Relaxed surfaces of B2O3 (Imm2)

Miller indices refer to the conventional cell with roughly a = 2.5 Å, b = 7.7 Å, c = 3.9 Å. A slab's termination, or an adsorbate's site, needn't be the most stable one. Unless it was free, the lattice is the bulk crystal's, which may come from another functional.

A (010) slab (8 B and 12 O atoms), relaxed in r2SCAN:
20
Lattice="2.4928 0 0 0 3.8229 0 0 0 27.8679" pbc="T T F"
O 0 1.499 6.305
B 1.246 1.775 6.895
O 1.246 2.377 8.127
B 1.246 1.872 9.401
O 0 1.065 9.698
O 1.246 2.979 10.443
B 0 3.779 10.74
O 0 0.495 12.004
B 0 3.768 13.264
O 1.246 2.967 13.553
O 0 1.055 14.315
B 1.246 1.857 14.604
O 1.246 2.406 15.864
B 1.246 1.868 17.128
O 0 1.067 17.425
O 1.246 2.976 18.17
B 0 3.783 18.467
O 0 0.465 19.741
B 0 3.687 20.973
O 1.246 3.41 21.563
